Relaxed surfaces of HfNbAlMn3 (P63mc)

Miller indices refer to the conventional cell with roughly a = 5.1 Å, c = 8.2 Å. A slab's termination, or an adsorbate's site, needn't be the most stable one. Unless it was free, the lattice is the bulk crystal's, which may come from another functional.

A (10-10) slab (6 Al, 6 Hf, 18 Mn and 6 Nb atoms), relaxed in r2SCAN:
36
Lattice="5.1817 0 0 0 8.3184 0 0 0 26.6472" pbc="T T F"
Mn 2.591 6.247 7.33
Hf 0 4.71 7.67
Nb 0 7.61 7.903
Mn 1.232 2.104 8.323
Mn 3.95 2.104 8.323
Al 2.591 8.28 9.005
Al 2.591 4.193 9.059
Mn 1.273 6.244 9.71
Mn 3.908 6.244 9.71
Hf 0 0.523 10.446
Nb 0 3.649 10.419
Mn 2.591 2.07 10.524
Mn 0 6.218 11.807
Hf 2.591 4.709 11.911
Nb 2.591 7.739 11.899
Mn 1.328 2.079 12.584
Mn 3.853 2.079 12.584
Al 0 4.146 13.334
Al 0 8.305 13.312
Mn 1.328 6.238 14.063
Mn 3.854 6.238 14.063
Hf 2.591 0.55 14.736
Nb 2.591 3.579 14.748
Mn 0 2.058 14.84
Mn 2.591 6.229 16.123
Hf 0 4.682 16.201
Nb 0 7.807 16.228
Mn 1.273 2.084 16.936
Mn 3.908 2.084 16.936
Al 2.591 0.033 17.589
Al 2.591 4.12 17.641
Mn 1.232 6.263 18.324
Mn 3.95 6.263 18.324
Nb 0 3.452 18.744
Hf 0 0.551 18.977
Mn 2.591 2.087 19.317

A (10-11) slab (6 Al, 6 Hf, 18 Mn and 6 Nb atoms, net moment 0.2 μB), relaxed in r2SCAN with the first 12 atoms held:
36
Lattice="5.1817 0 0 2.5909 9.3702 0 0 0 25.9061" pbc="T T F"
Hf 2.591 0.849 11.329
Hf 5.182 5.217 11.941
Mn 5.182 2.249 11.957
Al 2.591 9.078 12.352
Nb 2.591 3.558 12.746
Mn 2.591 6.537 12.724
Nb 5.182 7.935 13.339
Mn 1.33 1.236 13.95
Mn 3.852 1.236 13.95
Al 5.182 3.41 14.249
Mn 3.852 5.596 14.577
Mn 6.512 5.596 14.577
Hf 5.182 2.956 7.734
Mn 2.591 4.319 8.052
Hf 2.591 7.209 8.268
Al 2.591 1.667 8.486
Mn 5.182 8.507 8.821
Nb 5.182 5.577 9.019
Nb 5.182 0.568 9.582
Mn 1.266 3.206 10.115
Mn 3.916 3.206 10.115
Al 2.591 5.368 10.449
Mn 3.903 7.574 10.726
Mn 6.461 7.574 10.726
Hf 2.591 8.253 15.13
Mn 2.591 0.293 15.802
Hf 2.591 3.256 15.766
Al 5.182 7.078 16.164
Mn 5.182 4.561 16.519
Nb 5.182 1.62 16.691
Nb 2.591 6.072 17.028
Mn 3.843 8.635 17.744
Mn 6.52 8.635 17.744
Al 2.591 1.483 18.148
Mn 1.319 3.715 18.353
Mn 3.863 3.715 18.353

A (11-20) slab (10 Al, 10 Hf, 30 Mn and 10 Nb atoms), relaxed in r2SCAN:
60
Lattice="8.3184 0 0 0 8.8892 0 0 0 27.5273" pbc="T T F"
Mn 6.414 4.907 7.431
Mn 2.016 3.879 7.487
Al 8.278 0.096 8.696
Al 4.125 8.853 8.687
Mn 2.08 1.531 8.792
Hf 4.703 2.94 8.813
Hf 0.537 5.985 8.791
Mn 6.248 7.376 8.762
Nb 7.801 2.951 8.911
Nb 3.621 5.834 8.909
Mn 6.202 5.245 9.92
Mn 6.198 0.813 10.025
Mn 2.094 3.766 9.965
Mn 2.048 8.111 9.979
Nb 3.583 1.585 11.238
Al 8.304 4.54 11.243
Hf 0.525 1.591 11.256
Mn 6.247 3.023 11.269
Al 4.15 4.494 11.292
Mn 2.092 6.02 11.283
Hf 4.673 7.468 11.263
Nb 7.757 7.458 11.264
Mn 6.213 0.907 12.45
Mn 2.072 8.268 12.436
Mn 6.235 5.351 12.527
Mn 2.053 3.798 12.591
Hf 0.525 6.111 13.744
Nb 3.581 6.113 13.743
Mn 6.234 7.557 13.749
Al 4.14 0.166 13.774
Al 8.299 0.18 13.754
Mn 2.074 1.678 13.779
Hf 4.684 3.123 13.784
Nb 7.741 3.122 13.785
Mn 6.212 5.437 14.937
Mn 2.076 3.884 15.002
Mn 6.231 0.967 15.092
Mn 2.054 8.327 15.079
Mn 6.251 3.214 16.246
Al 8.309 4.741 16.236
Hf 0.514 1.766 16.265
Nb 3.598 1.776 16.265
Al 4.145 4.695 16.286
Mn 2.088 6.212 16.259
Hf 4.685 7.643 16.272
Nb 7.742 7.65 16.29
Mn 6.207 1.124 17.549
Mn 2.039 8.421 17.504
Mn 2.043 3.99 17.608
Mn 6.253 5.469 17.564
Nb 7.781 3.401 18.62
Nb 3.642 6.284 18.617
Hf 4.696 3.249 18.737
Hf 0.544 6.295 18.715
Mn 6.239 7.704 18.737
Al 4.118 0.25 18.832
Al 8.285 0.382 18.841
Mn 2.088 1.859 18.766
Mn 6.176 5.355 20.041
Mn 2.254 4.327 20.097

A (11-22) slab (10 Al, 10 Hf, 30 Mn and 10 Nb atoms, net moment 2 μB), relaxed in r2SCAN with the first 22 atoms held:
60
Lattice="8.8892 0 0 0.1725 9.7203 0 0 0 25.0078" pbc="T T F"
Mn 5.873 4.046 11.033
Mn 7.375 8.895 11.053
Nb 2.778 0.481 11.803
Nb 1.408 5.318 11.841
Al 8.721 0.945 12.12
Mn 3.547 3.379 12.138
Mn 7.984 3.408 12.055
Al 4.354 5.814 12.105
Mn 5.169 8.262 12.1
Mn 0.733 8.202 12.164
Hf 5.761 1.407 12.404
Hf 7.314 6.28 12.382
Mn 1.342 2.746 13.185
Mn 2.844 7.594 13.204
Nb 5.766 4.018 13.993
Nb 7.309 8.901 13.955
Mn 3.453 2.107 14.207
Mn 7.906 2.078 14.29
Al 8.712 4.513 14.257
Mn 5.091 6.901 14.316
Mn 0.638 6.961 14.252
Al 4.363 9.365 14.272
Mn 5.202 1.255 7.731
Mn 3.706 5.914 7.703
Mn 8.036 6.109 7.686
Mn 0.726 1.056 7.753
Nb 2.869 3.223 7.832
Al 8.839 3.507 7.779
Nb 1.602 7.838 7.794
Al 4.501 8.342 7.815
Hf 5.898 4.035 8.208
Hf 7.48 8.859 8.247
Mn 1.447 5.383 8.767
Mn 2.853 0.462 8.924
Nb 7.302 1.784 9.68
Nb 5.944 6.65 9.739
Mn 3.616 4.692 9.905
Mn 8.054 4.663 9.928
Mn 0.767 9.526 9.91
Al 4.371 2.237 9.999
Al 8.879 7.074 9.995
Mn 5.266 9.489 9.984
Hf 1.388 2.719 10.26
Hf 2.934 7.565 10.251
Hf 1.245 0.087 14.544
Hf 2.778 4.999 14.549
Mn 5.684 1.44 15.327
Mn 7.225 6.3 15.329
Nb 1.187 2.735 16.001
Nb 2.809 7.666 16.091
Mn 7.831 0.739 16.315
Mn 4.963 5.697 16.448
Mn 3.413 0.704 16.476
Al 4.187 3.211 16.477
Mn 0.521 5.49 16.475
Al 8.76 8.016 16.492
Hf 7.168 3.575 16.558
Hf 5.759 8.496 16.565
Mn 1.121 0.203 17.504
Mn 2.659 5.073 17.562

A (10-12) slab (16 Al, 16 Hf, 48 Mn and 16 Nb atoms, net moment 3.4 μB), relaxed in r2SCAN with the first 36 atoms held:
96
Lattice="10.3635 0 0 0 11.9839 0 0 0 26.976" pbc="T T F"
Hf 0 1.176 11.512
Hf 5.182 1.176 11.512
Mn 2.591 9.225 11.657
Mn 7.773 9.225 11.657
Al 0 5.774 12.103
Al 5.182 5.774 12.103
Al 2.591 11.752 12.117
Al 7.773 11.752 12.117
Mn 2.591 2.302 12.555
Mn 7.773 2.302 12.555
Nb 0 10.353 12.687
Nb 5.182 10.353 12.687
Mn 1.33 7.741 13.113
Mn 3.852 7.741 13.113
Mn 6.512 7.741 13.113
Mn 9.034 7.741 13.113
Hf 2.591 5.119 13.488
Hf 7.773 5.119 13.488
Nb 0 3.29 13.72
Nb 5.182 3.29 13.72
Mn 1.261 0.706 14.119
Mn 3.921 0.706 14.119
Mn 6.443 0.706 14.119
Mn 9.102 0.706 14.119
Hf 2.591 10.055 14.506
Hf 7.773 10.055 14.506
Mn 0 6.12 14.651
Mn 5.182 6.12 14.651
Al 2.591 2.669 15.097
Al 7.773 2.669 15.097
Al 0 8.647 15.111
Al 5.182 8.647 15.111
Mn 0 11.181 15.549
Mn 5.182 11.181 15.549
Nb 2.591 7.249 15.681
Nb 7.773 7.249 15.681
Hf 2.591 11.342 7.74
Nb 0.07 9.581 8.046
Nb 5.112 9.581 8.046
Mn 1.258 6.942 8.096
Mn 3.923 6.942 8.096
Mn 6.481 6.965 8.133
Mn 9.064 6.965 8.133
Mn 0.077 0.35 8.594
Mn 5.105 0.35 8.594
Hf 2.591 4.265 8.648
Hf 7.773 4.257 8.676
Al 7.773 9.001 9.005
Al 5.19 2.838 9.059
Al 10.355 2.838 9.059
Al 2.591 8.876 9.092
Mn 0.003 5.374 9.535
Mn 5.178 5.374 9.535
Nb 2.591 1.445 9.759
Nb 7.773 1.474 9.771
Mn 1.286 10.801 10.146
Mn 3.896 10.801 10.146
Mn 6.419 10.861 10.138
Mn 9.126 10.861 10.138
Hf 0.006 8.217 10.53
Hf 5.176 8.217 10.53
Nb 2.591 6.35 10.718
Nb 7.773 6.391 10.687
Mn 1.319 3.784 11.119
Mn 3.862 3.784 11.119
Mn 6.504 3.774 11.134
Mn 9.041 3.774 11.134
Mn 1.276 4.655 16.129
Mn 3.905 4.655 16.129
Mn 6.457 4.655 16.128
Mn 9.088 4.655 16.128
Hf 0.006 1.996 16.468
Hf 5.175 1.996 16.468
Nb 7.773 0.182 16.671
Nb 2.591 0.126 16.833
Mn 1.32 9.595 17.066
Mn 3.861 9.595 17.066
Mn 6.511 9.597 17.111
Mn 9.034 9.597 17.111
Hf 5.19 6.977 17.456
Hf 10.355 6.977 17.456
Mn 7.773 3.046 17.621
Mn 2.591 3.056 17.612
Al 7.773 5.549 18.235
Al 0.028 11.513 18.157
Al 5.154 11.513 18.157
Al 2.591 5.533 18.255
Nb 5.187 4.237 18.359
Nb 10.358 4.237 18.359
Mn 2.591 8.07 18.551
Mn 7.773 8.067 18.58
Mn 6.493 1.538 19.053
Mn 9.052 1.538 19.053
Mn 1.285 1.62 19.06
Mn 3.897 1.62 19.06
Hf 7.773 11 19.242

A (20-21) slab (12 Al, 12 Hf, 36 Mn and 12 Nb atoms, net moment 0.6 μB), relaxed in r2SCAN with the first 26 atoms held:
72
Lattice="5.1817 0 0 2.5909 17.1869 0 0 0 27.0522" pbc="T T F"
Nb 5.182 6.772 11.202
Al 2.591 2.932 11.675
Hf 2.591 16.262 12.136
Mn 3.921 9.167 12.533
Mn 6.443 9.167 12.533
Hf 5.182 11.868 12.512
Mn 2.591 0.537 12.604
Al 2.591 6.963 12.7
Mn 2.591 13.373 12.812
Nb 5.182 2.037 12.892
Mn 1.261 4.777 12.893
Mn 3.921 4.777 12.893
Nb 5.182 14.824 13.289
Al 2.591 10.984 13.763
Hf 5.182 7.128 14.223
Mn 1.33 0.033 14.62
Mn 3.852 0.033 14.62
Hf 2.591 2.733 14.599
Mn 2.591 8.589 14.692
Al 2.591 15.015 14.788
Mn 5.182 4.238 14.9
Nb 5.182 10.089 14.98
Mn 3.921 12.829 14.98
Mn 6.443 12.829 14.98
Nb 2.591 5.69 15.377
Al 5.182 1.849 15.85
Al 5.182 3.8 7.548
Hf 2.591 0.168 8.126
Mn 5.182 1.482 8.418
Mn 3.845 10.257 8.415
Mn 6.519 10.257 8.415
Hf 2.591 12.967 8.436
Al 5.182 7.945 8.482
Mn 5.182 14.557 8.511
Mn 1.277 5.695 8.725
Mn 3.905 5.695 8.725
Nb 2.591 3.052 8.827
Nb 2.591 15.887 9.224
Al 5.182 12.113 9.63
Hf 2.591 8.144 10
Mn 1.279 1.094 10.465
Mn 3.903 1.094 10.465
Hf 5.182 3.77 10.451
Mn 5.182 9.635 10.507
Al 5.182 16.075 10.65
Mn 2.591 5.318 10.73
Nb 2.591 11.207 10.819
Mn 3.849 13.921 10.783
Mn 6.515 13.921 10.783
Hf 5.182 15.177 16.315
Mn 1.322 8.081 16.746
Mn 3.86 8.081 16.746
Hf 2.591 10.807 16.663
Mn 2.591 16.655 16.747
Al 5.182 5.896 16.787
Mn 5.182 12.336 16.985
Nb 2.591 0.996 17.062
Mn 1.331 3.699 17.094
Mn 3.851 3.699 17.094
Nb 2.591 13.818 17.573
Al 5.182 9.846 17.958
Hf 2.591 5.961 18.318
Hf 5.182 1.614 18.719
Nb 2.591 8.951 18.824
Mn 3.896 16.254 18.772
Mn 6.467 16.254 18.772
Mn 5.182 7.317 19.013
Al 5.182 14.024 19.049
Nb 5.182 4.51 19.145
Mn 3.863 11.8 19.076
Mn 6.501 11.8 19.076
Mn 2.591 2.908 19.207

A (10-13) slab (10 Al, 10 Hf, 30 Mn and 10 Nb atoms, net moment 1.1 μB), relaxed in r2SCAN with the first 19 atoms held:
60
Lattice="5.1817 0 0 2.5909 15.383 0 0 0 26.4279" pbc="T T F"
Mn 2.591 1.008 11.698
Al 5.182 4.501 11.931
Mn 2.591 7.972 12.165
Hf 5.182 11.86 12.788
Mn 3.852 14.52 12.922
Mn 6.512 14.52 12.922
Nb 5.182 1.75 13.033
Al 2.591 10.362 13.107
Hf 2.591 3.589 13.161
Mn 1.33 6.234 13.304
Mn 3.852 6.234 13.304
Nb 5.182 8.879 13.394
Mn 2.591 12.762 14.03
Al 2.591 0.873 14.263
Mn 5.182 4.344 14.497
Hf 2.591 8.232 15.121
Mn 3.921 10.892 15.254
Mn 6.443 10.892 15.254
Nb 5.182 13.504 15.365
Mn 2.591 15.251 7.405
Mn 1.273 6.455 8.235
Mn 3.908 6.455 8.235
Hf 2.591 3.686 8.278
Al 5.182 2.227 8.388
Hf 2.591 10.895 8.627
Nb 5.182 9.08 8.661
Mn 3.879 13.502 8.66
Mn 6.484 13.502 8.66
Nb 2.591 0.775 8.85
Mn 5.182 4.636 9.341
Al 2.591 8.203 9.565
Mn 5.182 11.592 9.719
Hf 5.182 0.138 10.494
Mn 1.322 2.75 10.586
Mn 3.86 2.75 10.586
Nb 2.591 5.377 10.674
Al 5.182 13.985 10.811
Hf 5.182 7.221 10.859
Mn 3.92 9.863 10.98
Mn 6.444 9.863 10.98
Nb 2.591 12.491 11.049
Al 5.182 6.719 15.432
Hf 2.591 15.333 15.485
Mn 1.274 2.613 15.663
Mn 3.908 2.613 15.663
Nb 2.591 5.211 15.695
Mn 5.182 9.14 16.325
Al 2.591 12.607 16.658
Mn 2.591 0.728 16.807
Hf 5.182 4.638 17.411
Mn 1.306 7.326 17.587
Mn 3.876 7.326 17.587
Nb 2.591 9.849 17.58
Hf 5.182 11.67 17.694
Nb 5.182 1.777 17.785
Al 2.591 3.056 17.907
Mn 3.883 14.438 17.977
Mn 6.481 14.438 17.977
Mn 2.591 5.492 18.713
Al 5.182 9.139 18.899

A (11-21) slab (10 Al, 10 Hf, 30 Mn and 10 Nb atoms, net moment 1.4 μB), relaxed in r2SCAN with the first 21 atoms held:
60
Lattice="8.8892 0 0 -4.3583 8.6901 0 0 0 26.9676" pbc="T T F"
Nb 2.778 1.987 11.469
Al -0.168 2.515 11.661
Hf 5.761 3.032 11.822
Mn 4.997 0.181 12.237
Mn 1.342 4.523 12.247
Mn 0.56 0.139 12.314
Nb 5.766 5.955 12.715
Al -0.177 6.501 12.848
Hf 2.783 7.021 13.001
Mn 3.453 4.157 13.395
Mn -0.983 4.149 13.483
Mn -1.687 8.498 13.472
Nb 7.137 1.259 13.876
Al 4.191 1.787 14.068
Hf 1.23 2.305 14.229
Mn -3.892 8.144 14.644
Mn 5.701 3.795 14.654
Mn 0.56 8.102 14.72
Nb 1.235 5.228 15.122
Al 4.181 5.773 15.255
Hf -1.747 6.293 15.407
Mn 0.441 1.775 7.512
Al -0.091 7.854 8.121
Nb -2.947 7.447 8.189
Hf 2.892 8.533 8.384
Mn -0.809 5.41 8.453
Mn 3.473 5.705 8.501
Mn 2.809 1.217 8.723
Nb 7.328 2.721 9.249
Al 4.371 3.223 9.163
Hf 1.395 3.738 9.497
Mn 0.547 0.887 9.798
Mn 5.103 0.876 9.85
Mn 5.838 5.261 9.757
Nb 1.427 6.741 10.335
Al 4.344 7.222 10.482
Hf -1.604 7.733 10.64
Mn -0.895 4.885 10.946
Mn 3.527 4.841 11.047
Mn 7.223 0.533 11.109
Mn -1.07 3.454 15.785
Mn 3.404 3.436 15.929
Mn 2.677 7.771 15.862
Nb 2.565 0.542 16.315
Al -0.342 1.053 16.438
Hf 5.598 1.582 16.604
Mn 1.149 3.065 17.039
Mn 0.469 7.421 17.072
Mn 4.905 7.372 17.151
Nb 5.571 4.528 17.466
Al -0.352 5.056 17.685
Hf 2.567 5.575 17.757
Mn 3.29 2.711 18.237
Mn -1.154 2.646 18.281
Mn -1.86 7.084 18.269
Nb 2.6 8.599 18.528
Al 4.054 0.313 18.938
Hf 1.011 0.838 18.889
Mn 5.481 2.423 19.462
Mn 4.547 6.682 19.514

A (21-30) slab (14 Al, 14 Hf, 42 Mn and 14 Nb atoms), relaxed in r2SCAN:
84
Lattice="8.3184 0 0 0 13.6536 0 0 0 25.8853" pbc="T T F"
Mn 6.404 5.631 7.455
Hf 4.638 12.626 7.635
Mn 2.004 4.698 7.745
Nb 7.662 12.594 7.808
Mn 2.094 11.265 7.877
Al 4.161 9.759 8.016
Al 8.27 9.85 8.012
Mn 6.251 1.687 8.073
Mn 6.244 8.314 8.353
Mn 2.09 0.045 8.538
Hf 0.53 6.986 8.638
Nb 3.604 6.887 8.774
Hf 4.696 4.065 9.204
Mn 6.225 10.855 9.173
Nb 7.772 4.05 9.286
Mn 2.086 2.668 9.427
Mn 2.066 9.27 9.424
Al 8.307 1.144 9.643
Al 4.169 1.111 9.677
Mn 6.214 6.483 9.881
Mn 6.262 13.314 9.856
Mn 2.107 5.041 10.195
Hf 0.528 11.854 10.23
Nb 3.634 11.863 10.194
Mn 6.247 2.151 10.701
Hf 4.681 8.902 10.803
Nb 7.762 8.897 10.795
Mn 2.077 0.641 11.099
Mn 2.1 7.473 11.094
Al 8.309 6.016 11.309
Al 4.16 5.995 11.365
Mn 6.217 11.429 11.515
Mn 6.248 4.522 11.591
Hf 0.54 3.124 11.837
Nb 3.6 3.116 11.821
Mn 2.069 9.903 11.783
Hf 4.702 0.183 12.398
Nb 7.741 0.18 12.405
Mn 6.245 7.044 12.424
Mn 2.076 12.417 12.668
Mn 2.057 5.539 12.776
Al 8.301 10.931 12.934
Al 4.142 10.925 12.951
Mn 6.216 2.663 13.108
Mn 6.235 9.439 13.217
Mn 2.086 1.159 13.461
Hf 0.543 8.019 13.486
Nb 3.582 8.022 13.479
Hf 4.699 5.079 14.048
Nb 7.76 5.087 14.063
Mn 6.228 11.954 14.102
Mn 2.089 3.681 14.294
Mn 2.058 10.427 14.37
Al 0.001 2.208 14.52
Al 4.15 2.187 14.576
Mn 6.258 0.729 14.791
Mn 6.236 7.562 14.785
Hf 0.522 12.954 15.082
Nb 3.603 12.958 15.09
Mn 2.087 6.052 15.184
Mn 6.267 3.162 15.689
Hf 4.687 10.003 15.655
Nb 7.794 9.993 15.691
Mn 2.055 1.719 16.004
Mn 2.103 8.543 16.028
Al 0.01 7.091 16.208
Al 4.148 7.059 16.242
Mn 6.245 5.535 16.458
Mn 6.226 12.587 16.461
Nb 3.613 4.152 16.599
Hf 0.537 4.138 16.68
Mn 2.067 11.002 16.713
Nb 7.763 1.316 17.111
Hf 4.69 1.217 17.246
Mn 6.249 8.158 17.347
Mn 2.085 13.542 17.53
Mn 2.092 6.515 17.812
Al 4.111 12.008 17.874
Al 0.003 12.097 17.869
Mn 6.253 10.592 18.008
Mn 6.164 3.504 18.14
Nb 3.501 9.263 18.078
Hf 0.478 9.23 18.25
Mn 2.244 2.571 18.43

A (20-23) slab (14 Al, 14 Hf, 42 Mn and 14 Nb atoms, net moment 4.4 μB), relaxed in r2SCAN with the first 36 atoms held:
84
Lattice="5.1817 0 0 2.5909 21.0767 0 0 0 27.5327" pbc="T T F"
Hf 5.182 15.327 11.355
Nb 2.591 8.532 11.521
Al 2.591 3.916 11.594
Hf 5.182 20.357 11.662
Nb 2.591 13.549 11.845
Mn 1.261 6.007 12.313
Mn 3.921 6.007 12.313
Mn 2.591 16.483 12.365
Mn 5.182 0.544 12.534
Al 2.591 19.05 12.46
Mn 3.852 11.048 12.607
Mn 6.512 11.048 12.607
Hf 5.182 3.464 13.058
Nb 5.182 17.746 13.223
Al 5.182 13.131 13.296
Hf 5.182 8.495 13.364
Nb 2.591 1.687 13.547
Mn 3.852 15.221 14.016
Mn 6.512 15.221 14.016
Mn 2.591 4.62 14.067
Al 2.591 7.187 14.163
Mn 2.591 9.758 14.236
Mn 3.921 20.262 14.309
Mn 6.443 20.262 14.309
Hf 2.591 12.679 14.76
Nb 5.182 5.884 14.926
Al 5.182 1.268 14.998
Hf 2.591 17.709 15.067
Nb 5.182 10.901 15.25
Mn 1.33 3.359 15.718
Mn 3.852 3.359 15.718
Mn 5.182 13.835 15.769
Al 5.182 16.402 15.865
Mn 5.182 18.972 15.939
Mn 1.261 8.4 16.012
Mn 3.921 8.4 16.012
Mn 1.25 4.353 7.523
Mn 3.932 4.353 7.523
Al 5.182 6.516 8.093
Hf 5.182 1.923 8.403
Nb 5.182 16.433 8.811
Mn 1.337 8.618 8.942
Mn 3.845 8.618 8.942
Mn 5.182 19.251 8.86
Al 2.591 0.656 9.017
Mn 2.591 3.174 9.158
Mn 3.875 13.695 9.233
Mn 6.489 13.695 9.233
Hf 2.591 6.064 9.578
Al 2.591 15.835 9.811
Nb 2.591 20.447 9.907
Hf 2.591 11.096 9.994
Nb 5.182 4.327 10.176
Mn 5.182 7.234 10.64
Mn 3.919 17.886 10.571
Mn 6.444 17.886 10.571
Al 5.182 9.826 10.805
Mn 5.182 12.413 10.842
Mn 1.266 1.809 10.928
Mn 3.916 1.809 10.928
Hf 2.591 0.797 16.448
Al 2.591 10.531 16.645
Nb 2.591 15.047 16.609
Hf 2.591 5.806 16.741
Nb 2.591 20.08 16.94
Mn 5.182 1.972 17.449
Mn 3.91 12.563 17.459
Mn 6.453 12.563 17.459
Al 5.182 4.533 17.659
Mn 5.182 7.079 17.726
Mn 3.853 17.602 17.717
Mn 6.511 17.602 17.717
Nb 2.591 3.248 18.057
Hf 5.182 9.99 18.124
Nb 2.591 8.333 18.29
Hf 5.182 15.057 18.42
Al 5.182 19.678 18.443
Mn 1.28 0.72 19.116
Mn 3.902 0.72 19.116
Mn 2.591 10.991 19.249
Al 2.591 13.72 19.352
Mn 2.591 16.292 19.381
Nb 5.182 12.485 19.626
Hf 2.591 19.295 19.648

A (11-23) slab (12 Al, 12 Hf, 36 Mn and 12 Nb atoms, net moment 1.7 μB), relaxed in r2SCAN with the first 29 atoms held:
72
Lattice="8.8892 0 0 -4.1858 11.2291 0 0 0 26.2482" pbc="T T F"
Hf -1.575 4.876 11.114
Mn 1.342 1.253 11.225
Mn 5.169 6.875 11.217
Mn 0.733 6.804 11.268
Nb 2.951 8.836 11.298
Al 0.005 9.23 11.697
Mn 3.453 0.431 12.106
Hf -2.956 9.629 12.064
Mn 7.906 0.386 12.181
Mn 2.844 6.008 12.173
Nb 5.766 2.347 12.262
Al -0.177 2.783 12.616
Hf 2.783 3.187 12.977
Mn 5.091 5.115 13.131
Mn 0.638 5.186 13.08
Mn 1.515 10.793 13.088
Nb -1.58 7.147 13.16
Al 4.363 7.541 13.56
Hf 1.402 7.94 13.927
Mn 7.202 4.319 14.036
Mn -0.811 9.927 14.044
Mn 3.625 9.971 13.968
Nb 1.235 0.658 14.125
Al 4.181 1.094 14.478
Hf 7.142 1.498 14.839
Mn 4.997 3.497 14.942
Mn 0.56 3.426 14.994
Nb 2.778 5.458 15.023
Mn -3.016 9.104 14.95
Mn 1.547 4.589 7.669
Al 4.242 1.065 8.036
Mn 3.729 3.716 8.318
Hf 1.432 1.76 8.448
Mn -0.795 3.804 8.393
Mn 3.046 9.382 8.459
Nb 5.941 5.762 8.821
Al -0.098 6.225 8.799
Mn 0.705 8.693 9.249
Hf 2.935 6.571 9.326
Mn 5.27 8.485 9.334
Mn 5.854 2.876 9.372
Nb -1.444 10.586 9.63
Al 4.583 10.922 9.827
Mn 8.017 2.132 10.238
Hf 5.759 0.106 10.261
Mn 3.537 2.055 10.31
Mn -1.505 7.677 10.344
Nb 1.414 4.065 10.366
Al 4.349 4.462 10.76
Al -0.173 5.841 15.423
Hf 5.753 6.22 15.769
Mn -0.902 8.276 15.839
Mn 2.706 2.661 15.9
Mn 3.571 8.266 15.95
Nb 1.412 10.207 15.993
Al 4.335 10.697 16.305
Hf -1.572 11.037 16.647
Nb 7.201 3.718 16.741
Mn 4.957 1.718 16.842
Mn 1.313 7.416 16.834
Mn 0.495 1.854 16.917
Al 4.291 4.159 17.365
Hf 1.306 4.606 17.527
Nb -3.186 8.627 17.576
Mn 3.534 6.575 17.745
Mn -1.17 6.414 17.812
Mn 7.075 0.969 17.864
Al -0.242 8.919 18.265
Nb 2.555 2.176 18.371
Hf 2.754 9.382 18.43
Mn 4.651 0.113 18.702
Mn -3.654 11.107 18.778
